Relaxed surfaces of CuHg3Se4 (I-42m)

Miller indices refer to the conventional cell with roughly a = 6.1 Å, c = 12.1 Å. A slab's termination, or an adsorbate's site, needn't be the most stable one. Unless it was free, the lattice is the bulk crystal's, which may come from another functional.

A (001) slab (3 Cu, 9 Hg and 12 Se atoms), relaxed in r2SCAN+rVV10:
24
Lattice="5.9524 0 0 0 5.9524 0 0 0 31.9311" pbc="T T F"
Hg 0 2.976 8.372
Se 4.336 1.138 8.557
Se 1.616 4.814 8.557
Cu 0 0 9.945
Hg 2.976 2.976 10.025
Se 1.334 1.365 11.419
Se 4.618 4.588 11.419
Hg 2.976 0 12.96
Hg 0 2.976 13.025
Se 4.329 1.603 14.596
Se 1.623 4.35 14.596
Hg 0 0 15.966
Cu 2.976 2.976 15.966
Se 1.623 1.603 17.335
Se 4.329 4.35 17.335
Hg 0 2.976 18.906
Hg 2.976 0 18.971
Se 4.618 1.365 20.512
Se 1.334 4.588 20.512
Hg 2.976 2.976 21.906
Cu 0 0 21.986
Se 1.616 1.138 23.374
Se 4.336 4.814 23.374
Hg 0 2.976 23.559

A (211) slab (4 Cu, 12 Hg and 16 Se atoms), relaxed in r2SCAN+rVV10 with the first 13 atoms held:
32
Lattice="7.2722 0 0 -0.036 11.1241 0 0 0 24.1752" pbc="T T F"
Se 5.955 3.05 10.129
Hg 7.236 9.532 10.317
Se 4.798 10.517 10.719
Hg 6.036 5.558 10.966
Se 3.519 6.359 11.105
Cu 4.836 1.585 11.615
Se 2.6 2.307 11.91
Hg 3.6 8.735 12.265
Se 1.083 9.404 12.727
Hg 2.4 4.762 12.914
Se 7.234 5.747 13.317
Hg 1.2 0.788 13.563
Se 5.955 1.589 13.702
Se 3.294 7.833 7.181
Se 1.937 4.184 7.713
Hg 5.54 7.409 8.024
Se 0.892 11.095 8.379
Hg 4.119 3.584 8.601
Hg 3.16 9.93 8.785
Cu 2.555 6.229 8.859
Se 0.297 7.045 9.369
Hg 1.342 2.269 9.56
Cu 0.098 7.888 14.307
Se 5.018 8.781 14.608
Hg 6.343 3.835 14.977
Hg 4.216 0.114 15.106
Se 3.753 4.662 15.225
Hg 3.188 7.257 15.556
Se 2.093 1.125 16.076
Cu 1.969 3.427 16.086
Se 0.811 7.218 16.538
Se 0.422 4.872 17.037

A (103) slab (8 Cu, 24 Hg and 32 Se atoms), relaxed in r2SCAN+rVV10 with the first 22 atoms held:
64
Lattice="11.1241 0 0 3.185 11.4708 0 0 0 27.3133" pbc="T T F"
Se 3.761 3.461 11.574
Se 5.353 9.196 11.574
Hg 5.539 1.551 12.01
Hg 7.131 7.286 12.01
Se 7.914 2.564 12.582
Se 9.507 8.299 12.582
Hg 9.508 0.449 12.833
Hg 11.101 6.184 12.833
Se 0.84 1.439 13.085
Se 2.432 7.175 13.085
Hg 3.946 5.082 13.657
Hg 5.539 10.817 13.657
Se 4.861 0.067 14.092
Se 6.454 5.802 14.092
Cu 7.916 3.98 14.48
Cu 9.508 9.715 14.48
Se 10.107 4.787 14.868
Se 11.7 10.523 14.868
Hg 11.885 2.877 15.303
Hg 13.478 8.613 15.303
Se 3.137 3.89 15.875
Se 4.729 9.626 15.875
Se 4.85 3.604 7.269
Se 5.4 8.419 7.769
Se 8.486 2.31 7.91
Se 9.71 8.151 7.971
Hg 2.911 2.364 8.097
Cu 6.192 1.986 8.314
Cu 7.476 7.707 8.482
Se 3.602 7.351 8.956
Hg 9.424 0.383 9.148
Hg 10.658 6.223 9.195
Se 1.258 0.958 9.253
Hg 6.318 10.417 9.378
Hg 4.707 4.985 9.618
Se 5.459 0.199 9.686
Se 7.247 5.786 9.875
Hg 8.674 3.513 10.251
Hg 10.085 9.477 10.276
Se 11.252 4.396 10.786
Se 12.701 10.036 10.858
Cu 1.648 2.476 11.06
Cu 3.244 8.265 11.123
Hg 5.901 7.248 16.139
Hg 4.327 1.566 16.176
Se 7.053 2.596 16.287
Se 8.583 8.456 16.326
Hg 8.94 0.747 16.881
Hg 10.271 6.496 16.888
Se 12.777 7.111 17.356
Se 11.454 1.282 17.529
Cu 3.227 5.374 17.831
Hg 8.034 4.07 17.976
Hg 9.771 9.806 18.024
Cu 4.957 10.707 17.956
Se 4.023 0.044 18.35
Se 5.183 6.652 18.568
Hg 11.448 3.524 18.892
Hg 13.319 9.237 18.914
Hg 3.463 2.211 19.358
Se 9.607 5.337 19.358
Se 11.495 10.969 19.358
Se 4.663 8.813 19.516
Se 2.585 4.404 19.977

A (103) slab (12 Cu, 36 Hg and 48 Se atoms), relaxed in r2SCAN+rVV10 with the first 22 atoms held:
96
Lattice="11.1241 0 0 3.185 11.4708 0 0 0 33.8999" pbc="T T F"
Se 10.107 4.787 14.868
Se 11.7 10.523 14.868
Hg 11.885 2.877 15.303
Hg 13.478 8.613 15.303
Se 3.137 3.89 15.875
Se 4.729 9.626 15.875
Hg 4.731 1.775 16.127
Hg 6.323 7.511 16.127
Se 7.186 2.766 16.378
Se 8.779 8.501 16.378
Hg 8.7 0.673 16.95
Hg 10.293 6.408 16.95
Se 11.208 1.393 17.386
Se 12.8 7.128 17.386
Cu 3.138 5.306 17.773
Cu 4.731 11.042 17.773
Se 3.737 0.379 18.161
Se 5.33 6.114 18.161
Hg 7.108 4.204 18.597
Hg 8.7 9.939 18.597
Se 9.483 5.217 19.169
Se 11.076 10.952 19.169
Se 4.835 3.597 7.238
Se 5.509 8.495 7.829
Se 8.494 2.318 7.895
Se 9.78 8.181 7.956
Hg 2.928 2.327 8.096
Cu 6.201 2.007 8.294
Cu 7.567 7.703 8.51
Se 3.663 7.44 8.946
Hg 9.423 0.399 9.15
Hg 10.691 6.249 9.193
Se 1.262 0.941 9.261
Hg 4.716 5.041 9.526
Hg 6.306 10.418 9.585
Se 5.481 0.196 9.654
Se 7.254 5.812 9.903
Hg 8.653 3.535 10.232
Hg 10.106 9.487 10.285
Se 11.218 4.413 10.785
Se 12.735 10.05 10.855
Cu 1.628 2.516 11.011
Cu 3.321 8.337 11.112
Se 3.722 3.537 11.494
Se 5.417 9.174 11.787
Hg 5.463 1.571 11.927
Hg 7.145 7.206 12.111
Se 7.881 2.528 12.54
Se 9.51 8.308 12.578
Hg 9.521 0.432 12.853
Hg 11.119 6.188 12.865
Se 0.818 1.497 13.04
Se 2.456 7.203 13.012
Hg 3.909 5.079 13.641
Hg 5.53 10.948 13.733
Se 4.884 0.105 14.066
Se 6.426 5.736 14.163
Cu 7.929 3.934 14.45
Cu 9.503 9.734 14.471
Hg 11.083 3.107 19.418
Hg 12.621 8.806 19.457
Se 3.991 9.763 19.629
Se 2.405 4.151 19.711
Hg 3.937 2.062 20.17
Hg 5.524 7.685 20.267
Se 6.448 2.705 20.668
Se 8.058 8.427 20.713
Cu 7.879 0.847 21.113
Cu 9.497 6.556 21.127
Se 10.07 1.734 21.474
Se 11.704 7.377 21.517
Hg 3.846 11.216 21.802
Hg 2.46 5.538 21.97
Se 3.024 0.868 22.336
Se 4.807 6.662 22.638
Hg 7.411 10.005 22.65
Hg 5.91 4.276 22.697
Se 8.64 5.234 22.945
Se 10.149 11.087 22.945
Hg 10.543 3.399 23.497
Hg 11.855 9.134 23.497
Se 3.232 9.804 23.958
Se 1.919 3.965 24.152
Cu 3.346 1.914 24.438
Hg 8.15 1.008 24.618
Hg 9.632 6.722 24.614
Cu 4.826 8.143 24.575
Se 5.597 2.712 24.865
Se 6.806 9.411 25.136
Hg 0.594 0.474 25.493
Hg 1.93 6.206 25.543
Hg 5.061 4.865 25.921
Se 9.87 2.173 25.963
Se 11.201 8.008 25.985
Se 3.076 0.097 26.061
Se 4.199 7.042 26.639

A (103) slab (4 Cu, 12 Hg and 16 Se atoms), relaxed in r2SCAN+rVV10 with the first 11 atoms held:
32
Lattice="5.9524 0 0 -2.9762 10.7186 0 0 0 26.7412" pbc="T T F"
Cu 2.976 0.802 11.187
Se 1.611 2.698 11.574
Hg 2.976 4.922 12.01
Se 1.365 6.94 12.582
Hg 2.976 9.041 12.833
Se 4.341 0.424 13.085
Hg 0 2.443 13.657
Se 4.588 4.666 14.092
Cu 0 6.562 14.48
Se -1.365 8.458 14.868
Hg 0 10.682 15.303
Se 1.229 3.774 7.195
Se 1.336 7.559 7.89
Hg 2.887 2.199 8.07
Cu 2.369 5.491 8.32
Hg 2.931 8.966 9.152
Se 4.555 0.926 9.349
Hg -0.031 3.262 9.537
Se 4.243 5.344 9.742
Hg 0.166 7.228 10.247
Se -1.262 9.529 10.835
Se 1.29 1.982 15.886
Hg 3.338 3.693 16.122
Se 1.465 6.041 16.359
Hg 2.812 8.3 16.814
Se 1.647 10.565 17.451
Cu -0.04 1.852 17.864
Hg -0.122 6.929 18.005
Se 4.021 3.261 18.63
Hg -0.668 10.452 18.884
Se 1.99 2.23 19.445
Se -1.751 8.182 19.351

A (103) slab (6 Cu, 18 Hg and 24 Se atoms), relaxed in r2SCAN+rVV10 with the first 11 atoms held:
48
Lattice="5.9524 0 0 -2.9762 10.7186 0 0 0 33.3278" pbc="T T F"
Cu 0 6.562 14.48
Se -1.365 8.458 14.868
Hg 0 10.682 15.303
Se 1.365 1.982 15.875
Hg 2.976 4.083 16.127
Se 1.365 6.185 16.378
Hg 2.976 8.203 16.95
Se 1.611 10.427 17.386
Cu 0 1.604 17.773
Se 4.588 3.5 18.161
Hg 0 5.724 18.597
Se 1.241 3.804 7.173
Se 1.371 7.612 7.903
Hg 2.92 2.245 8.038
Cu 2.364 5.522 8.302
Hg 2.969 8.981 9.201
Se 4.617 0.968 9.275
Hg 0.01 3.326 9.542
Se 4.241 5.37 9.721
Hg 0.115 7.3 10.214
Se -1.25 9.592 10.888
Cu 3.07 0.871 11.089
Se 1.639 2.707 11.563
Hg 3.039 4.936 12.025
Se 1.337 6.912 12.54
Hg 2.93 9.024 12.878
Se 4.329 0.427 13.08
Hg 0.024 2.416 13.629
Se 4.609 4.646 14.108
Se -1.615 7.737 19.185
Hg 0.022 9.819 19.432
Se 1.345 1.197 19.68
Hg 2.91 3.252 20.155
Se 1.616 5.514 20.721
Cu 3.075 7.37 21.162
Se 1.66 9.279 21.486
Hg -0.004 0.838 21.933
Se 4.223 2.82 22.43
Hg 0.351 4.469 22.698
Se -1.471 6.845 23.035
Hg -0.137 9.123 23.406
Se 1.655 0.661 24.051
Cu 2.95 2.665 24.445
Hg 2.869 7.763 24.639
Se 1.052 4.078 25.205
Hg 5.28 0.563 25.481
Se 4.965 3.06 26.019
Se 1.228 9.018 25.967

A (114) slab (5 Cu, 15 Hg and 20 Se atoms), relaxed in r2SCAN+rVV10 with the first 12 atoms held:
40
Lattice="8.4179 0 0 4.209 10.2971 0 0 0 26.2602" pbc="T T F"
Hg 6.313 10.259 11.918
Hg 10.522 10.259 11.918
Se 2.279 2.6 12.009
Se 6.139 2.6 12.009
Se 8.418 6.043 12.939
Cu 4.209 3.39 13.13
Hg 8.418 3.39 13.13
Se 4.209 5.758 13.14
Hg 6.313 6.818 14.342
Hg 10.522 6.818 14.342
Se 6.139 9.456 14.433
Se 10.697 9.456 14.433
Se 6.083 9.432 6.818
Se 10.649 8.499 7.723
Se 4.196 2.412 7.894
Se 8.358 1.993 8.014
Hg 6.282 7.364 8.075
Hg 8.396 10.11 8.189
Cu 4.151 9.925 8.254
Se 10.335 6.616 9.133
Hg 2.064 2.519 9.396
Hg 6.304 2.737 9.39
Se 6.491 5.638 9.792
Se 4.221 9.426 10.585
Hg 4.116 6.737 10.708
Cu 8.435 6.828 10.655
Se 8.393 9.201 10.756
Se 4.231 2.483 15.359
Se 8.43 2.287 15.591
Hg 8.43 9.988 15.613
Cu 4.204 10.146 15.678
Hg 2.144 3.692 16.178
Hg 6.356 3.695 16.204
Se 6.37 6.148 17.019
Se 10.17 6.083 17.001
Hg 4.028 7.269 17.36
Cu 8.278 7.436 17.453
Se 12.259 9.761 18.053
Se 8.727 9.559 18.262
Hg 6.285 9.779 18.274

A (211) slab (4 Cu, 12 Hg and 16 Se atoms), relaxed in r2SCAN+rVV10 with the first 13 atoms held:
32
Lattice="7.2722 0 0 -0.036 11.1241 0 0 0 24.0191" pbc="T T F"
Se 0.164 7.076 9.962
Hg 1.2 2.381 10.317
Se 5.955 3.05 10.779
Hg 7.236 9.532 10.966
Se 4.798 10.517 11.369
Hg 6.036 5.558 11.615
Se 3.519 6.359 11.754
Cu 4.836 1.585 12.265
Se 2.6 2.307 12.56
Hg 3.6 8.735 12.914
Se 1.083 9.404 13.376
Hg 2.4 4.762 13.563
Se 7.234 5.747 13.966
Se 4.78 0.897 7.007
Se 3.166 7.923 7.829
Cu 6.677 0.433 8.082
Hg 5.406 7.383 8.61
Hg 4.317 2.823 8.664
Se 2.195 4.229 8.688
Hg 3.883 10.336 8.844
Se 1.216 11.091 9.261
Cu 2.54 6.392 9.562
Hg 1.228 0.799 14.211
Se 5.908 1.619 14.452
Cu 0.154 7.947 14.973
Hg 5.503 4.2 15.079
Se 5.084 8.554 15.166
Hg 4.329 11.042 15.616
Se 3.222 4.619 16.156
Hg 3.124 7.18 16.207
Se 1.981 11.035 16.754
Se 1.214 8.777 16.996

A (103) slab (8 Cu, 24 Hg and 32 Se atoms), relaxed in r2SCAN+rVV10 with the first 22 atoms held:
64
Lattice="5.9524 0 0 0 21.4372 0 0 0 27.3133" pbc="T T F"
Se 4.341 1.18 11.759
Se 1.365 11.898 11.759
Hg 0 3.281 12.01
Hg 2.976 14 12.01
Se 4.341 5.383 12.261
Se 1.365 16.101 12.261
Hg 0 7.401 12.833
Hg 2.976 18.119 12.833
Se 4.588 9.625 13.269
Se 1.611 20.343 13.269
Cu 2.976 0.802 13.657
Cu 0 11.521 13.657
Se 1.611 2.698 14.044
Se 4.588 13.416 14.044
Hg 2.976 4.922 14.48
Hg 0 15.64 14.48
Se 1.365 6.94 15.052
Se 4.341 17.659 15.052
Hg 2.976 9.041 15.303
Hg 0 19.76 15.303
Se 4.341 0.424 15.555
Se 1.365 11.143 15.555
Se 4.467 1.807 7.174
Se 2.12 11.867 7.713
Se 4.141 6.077 8.131
Se 1.197 16.545 8.099
Cu 0.034 0.502 8.186
Hg 5.53 3.809 8.369
Hg 2.459 14.335 8.423
Se 3.923 10.593 8.589
Se 1.711 20.647 8.936
Hg 0.002 7.19 9.337
Hg 2.936 17.838 9.311
Hg 3.026 1.488 9.378
Hg 5.869 12.194 9.592
Se 1.653 3.77 9.974
Se 4.626 14.512 9.957
Cu 3.053 5.722 10.253
Cu 0.095 16.449 10.25
Se 1.84 7.72 10.889
Se 4.791 18.4 10.863
Hg 0.204 20.924 11.016
Hg 3.246 10.159 11.105
Hg 0.27 2.164 16.209
Hg 3.18 12.835 16.297
Se 4.816 4.602 16.425
Se 1.814 15.36 16.45
Cu 0.077 6.601 17.06
Cu 3.072 17.311 17.063
Se 4.629 8.553 17.34
Se 1.65 19.247 17.356
Hg 2.893 0.128 17.721
Hg 0.05 10.835 17.935
Hg 2.978 5.132 17.976
Hg 5.912 15.922 18.002
Se 4.688 13.113 18.377
Se 0.947 1.729 18.724
Hg 2.554 8.513 18.944
Hg 5.436 19.424 18.89
Cu 3.01 11.82 19.127
Se 1.165 6.246 19.182
Se 4.173 17.215 19.214
Se 5.096 0.455 19.6
Se 1.491 10.516 20.14

A (305) slab (7 Cu, 21 Hg and 28 Se atoms), relaxed in r2SCAN+rVV10 with the first 21 atoms held:
56
Lattice="5.9524 0 0 -2.9762 23.1941 0 0 0 24.4377" pbc="T T F"
Hg 0 13.282 10.494
Se -1.611 15.379 10.47
Se -1.365 11.026 10.708
Cu 0 9.098 10.875
Se 4.588 7.17 11.041
Se 4.341 2.816 11.28
Hg 0 4.914 11.255
Hg 0 0.73 11.636
Hg 2.976 19.74 12.016
Se 1.365 21.838 11.992
Se 1.611 17.484 12.23
Cu 2.976 15.556 12.397
Se 1.611 13.628 12.563
Se 1.365 9.275 12.802
Hg 2.976 11.372 12.777
Hg 2.976 7.188 13.158
Hg 2.976 3.004 13.538
Se 1.365 5.102 13.514
Se 1.611 0.748 13.752
Cu 0 22.015 13.919
Se -1.365 20.087 14.085
Se 4.185 2.224 7.162
Se 1.479 21.042 7.458
Se 1.321 17.426 7.689
Hg 5.557 0.081 7.997
Hg 0.034 3.641 8.023
Se 1.219 13.171 8.1
Cu 2.582 19.214 8.413
Se 0.941 9.122 8.627
Hg 2.512 15.349 8.664
Hg 2.536 11.223 9.145
Cu 3.045 2.645 9.233
Se 1.851 4.753 9.258
Se 1.632 0.678 9.527
Hg 2.646 7.589 9.514
Hg 0.101 21.614 9.625
Se -1.589 19.533 9.81
Hg 0.093 17.42 10.015
Se -1.529 15.613 14.287
Hg 0.009 17.784 14.369
Hg 0.111 13.547 14.832
Se 4.382 11.449 15.019
Hg 5.677 0.201 15.25
Se 4.771 7.1 15.185
Hg 0.125 9.434 15.196
Cu -0.026 5.034 15.415
Hg 2.539 19.904 15.659
Se 4.055 3.572 15.993
Hg 2.578 15.768 16.093
Se 0.93 22.013 16.195
Cu 2.558 11.467 16.472
Hg 2.541 7.131 16.694
Se 1.292 17.904 16.715
Se 2.092 4.59 16.954
Se 1.623 13.501 16.963
Se 1.732 9.46 17.279

A (305) slab (14 Cu, 42 Hg and 56 Se atoms), relaxed in r2SCAN+rVV10 with the first 42 atoms held:
112
Lattice="5.9524 0 0 0 46.3881 0 0 0 24.8182" pbc="T T F"
Cu 2.976 15.556 10.519
Cu 0 38.75 10.519
Se 1.611 13.628 10.686
Se 4.588 36.822 10.686
Se 1.365 9.275 10.924
Hg 2.976 11.372 10.899
Se 4.341 32.469 10.924
Hg 0 34.566 10.899
Hg 2.976 7.188 11.28
Hg 0 30.382 11.28
Se 1.365 5.102 11.636
Se 4.341 28.296 11.636
Hg 2.976 3.004 11.66
Hg 0 26.198 11.66
Se 1.611 0.748 11.874
Se 4.588 23.943 11.874
Cu 0 22.015 12.041
Cu 2.976 45.209 12.041
Se 4.588 20.087 12.208
Se 1.611 43.281 12.208
Se 4.341 15.733 12.446
Hg 0 17.831 12.421
Se 1.365 38.927 12.446
Hg 2.976 41.025 12.421
Hg 0 13.647 12.802
Hg 2.976 36.841 12.802
Hg 0 9.463 13.182
Se 4.341 11.56 13.158
Hg 2.976 32.657 13.182
Se 1.365 34.755 13.158
Se 4.588 7.207 13.396
Se 1.611 30.401 13.396
Cu 0 5.279 13.563
Cu 2.976 28.473 13.563
Se 4.588 3.351 13.729
Se 1.611 26.545 13.729
Hg 0 1.095 13.943
Hg 2.976 24.289 13.943
Se 1.365 22.191 13.968
Se 4.341 45.385 13.968
Hg 2.976 20.105 14.324
Hg 0 43.299 14.324
Se 1.727 4.888 7.161
Se 1.623 0.84 7.483
Se 2.093 9.76 7.488
Se 4.748 24.246 7.552
Hg 2.54 7.216 7.747
Se 4.245 19.767 7.691
Se 5.287 28.489 7.737
Se 1.49 42.757 7.749
Cu 2.558 2.883 7.967
Se 3.906 15.598 8.245
Cu 5.65 26.23 8.214
Hg 5.563 21.854 8.336
Hg 2.627 44.994 8.324
Se 4.052 10.787 8.445
Se 1.133 34.319 8.461
Se 1.192 38.538 8.476
Hg 5.463 17.737 8.739
Se 0.927 29.979 8.739
Hg 2.605 40.639 8.825
Cu 5.932 9.322 9.016
Hg 0.124 4.924 9.246
Hg 5.685 14.228 9.197
Hg 2.532 36.358 9.168
Se 4.771 7.259 9.252
Hg 3.045 28.47 9.334
Se 4.383 2.905 9.419
Se 1.601 26.174 9.546
Hg 0.105 0.809 9.614
Hg 3.118 23.998 9.572
Cu 2.679 33.206 9.605
Hg 0.113 43.01 9.97
Hg 2.981 19.813 10.069
Se 1.46 21.999 10.147
Se 4.453 45.113 10.171
Se 1.572 17.547 10.299
Se 4.67 40.75 10.4
Se 1.346 17.986 14.646
Se 4.354 41.177 14.654
Hg 3.082 15.929 14.804
Hg 2.641 6.809 14.926
Se 1.623 13.676 14.914
Se 4.667 36.936 14.851
Hg 0.207 39.205 14.865
Se 1.849 9.622 15.179
Cu 3.05 11.721 15.209
Cu 0.079 34.994 15.191
Hg 2.534 3.207 15.286
Hg 5.818 25.715 15.317
Se 4.557 33.069 15.288
Hg 5.84 30.746 15.404
Se 4.513 28.418 15.458
Hg 5.477 21.988 15.746
Se 0.93 5.283 15.817
Hg 2.463 45.486 15.758
Cu 5.494 18.297 16.02
Cu 2.547 41.305 16.088
Se 1.213 1.256 16.34
Hg 0.028 10.718 16.422
Hg 5.56 14.274 16.447
Se 4.162 24.246 16.405
Hg 2.66 37.053 16.431
Se 1.448 43.262 16.553
Se 4.158 20.044 16.727
Hg 2.839 29.554 16.829
Hg 2.461 33.141 16.818
Se 4.408 16.473 17.007
Se 1.643 39.415 17.008
Se 4.176 12.129 17.285
Se 1.092 35.252 17.332
Se 1.188 31.04 17.843

A (305) slab (14 Cu, 42 Hg and 56 Se atoms), relaxed in r2SCAN+rVV10 with the first 46 atoms held:
112
Lattice="5.9524 0 0 0 46.3881 0 0 0 24.7935" pbc="T T F"
Hg 0 13.282 10.494
Se 4.341 15.379 10.47
Hg 2.976 36.476 10.494
Se 1.365 38.573 10.47
Se 4.588 11.026 10.708
Se 1.611 34.22 10.708
Cu 0 9.098 10.875
Cu 2.976 32.292 10.875
Se 4.588 7.17 11.041
Se 1.611 30.364 11.041
Se 4.341 2.816 11.28
Hg 0 4.914 11.255
Se 1.365 26.01 11.28
Hg 2.976 28.108 11.255
Hg 0 0.73 11.636
Hg 2.976 23.924 11.636
Hg 2.976 19.74 12.016
Se 1.365 21.838 11.992
Hg 0 42.934 12.016
Se 4.341 45.032 11.992
Se 1.611 17.484 12.23
Se 4.588 40.678 12.23
Cu 2.976 15.556 12.397
Cu 0 38.75 12.397
Se 1.611 13.628 12.563
Se 4.588 36.822 12.563
Se 1.365 9.275 12.802
Hg 2.976 11.372 12.777
Se 4.341 32.469 12.802
Hg 0 34.566 12.777
Hg 2.976 7.188 13.158
Hg 0 30.382 13.158
Hg 2.976 3.004 13.538
Se 1.365 5.102 13.514
Hg 0 26.198 13.538
Se 4.341 28.296 13.514
Se 1.611 0.748 13.752
Se 4.588 23.943 13.752
Cu 0 22.015 13.919
Cu 2.976 45.209 13.919
Se 4.588 20.087 14.085
Se 1.611 43.281 14.085
Se 4.341 15.733 14.324
Hg 0 17.831 14.299
Se 1.365 38.927 14.324
Hg 2.976 41.025 14.299
Se 4.177 2.238 7.159
Se 4.455 44.253 7.448
Se 1.719 21.652 7.518
Se 4.332 40.629 7.697
Se 2.091 26.516 7.841
Se 1.547 17.628 7.881
Hg 5.554 0.1 7.992
Hg 0.029 3.651 8.02
Se 1.229 13.17 8.096
Hg 2.531 23.977 8.11
Se 4.198 36.351 8.098
Cu 2.521 19.649 8.352
Cu 5.568 42.44 8.41
Se 0.939 9.116 8.623
Se 3.903 32.283 8.601
Hg 2.466 15.343 8.652
Hg 5.492 38.525 8.656
Se 4.055 27.531 8.803
Hg 2.535 11.206 9.145
Hg 5.514 34.405 9.136
Cu 3.04 2.642 9.236
Se 1.849 4.751 9.259
Cu 5.924 26.064 9.381
Se 1.632 0.674 9.527
Hg 2.646 7.585 9.512
Hg 5.677 30.908 9.543
Hg 0.11 21.645 9.605
Se 4.77 23.995 9.607
Hg 3.084 44.805 9.62
Se 4.369 19.628 9.774
Se 1.395 42.724 9.815
Hg 0.018 17.461 10.023
Hg 3.071 40.605 9.998
Hg 0.018 13.652 14.77
Hg 3.071 36.896 14.795
Se 4.369 11.484 15.02
Se 1.395 34.777 14.978
Se 4.77 7.117 15.186
Hg 0.11 9.468 15.188
Hg 3.084 32.695 15.173
Hg 5.677 0.204 15.25
Hg 2.646 23.527 15.281
Se 1.632 30.438 15.266
Cu 5.924 5.049 15.412
Se 1.849 26.361 15.535
Hg 2.535 19.906 15.648
Cu 3.04 28.47 15.557
Hg 5.514 43.096 15.657
Se 4.055 3.581 15.99
Hg 2.466 15.77 16.142
Hg 5.492 38.975 16.138
Se 0.939 21.996 16.171
Se 3.903 45.217 16.192
Cu 2.521 11.463 16.442
Cu 5.568 35.06 16.383
Hg 2.531 7.135 16.683
Se 1.229 17.942 16.698
Se 4.198 41.149 16.696
Hg 0.029 27.462 16.773
Hg 5.554 31.013 16.802
Se 1.547 13.485 16.912
Se 2.091 4.597 16.952
Se 4.332 36.872 17.097
Se 1.719 9.46 17.276
Se 4.455 33.247 17.346
Se 4.177 28.874 17.634

A (102) slab (5 Cu, 15 Hg and 20 Se atoms), relaxed in r2SCAN+rVV10:
40
Lattice="5.9524 0 0 0 16.8048 0 0 0 22.8732" pbc="T T F"
Se 1.413 4.191 6.883
Se 1.617 8.544 7.029
Se 1.244 0.037 7.122
Se 1.742 12.469 7.106
Hg 2.668 6.263 7.74
Hg 2.68 2.113 7.791
Cu 2.644 10.459 7.754
Hg 2.642 14.819 7.758
Hg 0.072 4.228 9.163
Hg 0.21 8.457 9.221
Se 4.435 10.527 9.218
Hg 0.198 12.58 9.198
Cu 0.137 16.774 9.21
Se 4.699 14.84 9.347
Se 4.69 1.912 9.376
Se 4.48 6.354 9.559
Se 1.395 16.788 11.257
Hg 3.008 2.091 11.439
Se 1.63 4.355 11.376
Cu 3.014 6.294 11.437
Hg 3.008 10.497 11.435
Hg 3.057 14.696 11.437
Se 1.63 8.233 11.497
Se 1.395 12.604 11.616
Se 4.48 6.234 13.315
Se 4.69 10.676 13.497
Se 4.699 14.553 13.526
Hg 0.198 0.008 13.676
Se 4.435 2.061 13.656
Hg 0.21 4.131 13.652
Hg 0.072 8.36 13.71
Cu 0.137 12.619 13.663
Cu 2.644 2.129 15.119
Hg 2.668 6.325 15.133
Hg 2.68 10.475 15.082
Hg 2.642 14.574 15.115
Se 1.742 0.119 15.768
Se 1.617 4.044 15.844
Se 1.244 12.551 15.751
Se 1.413 8.397 15.99
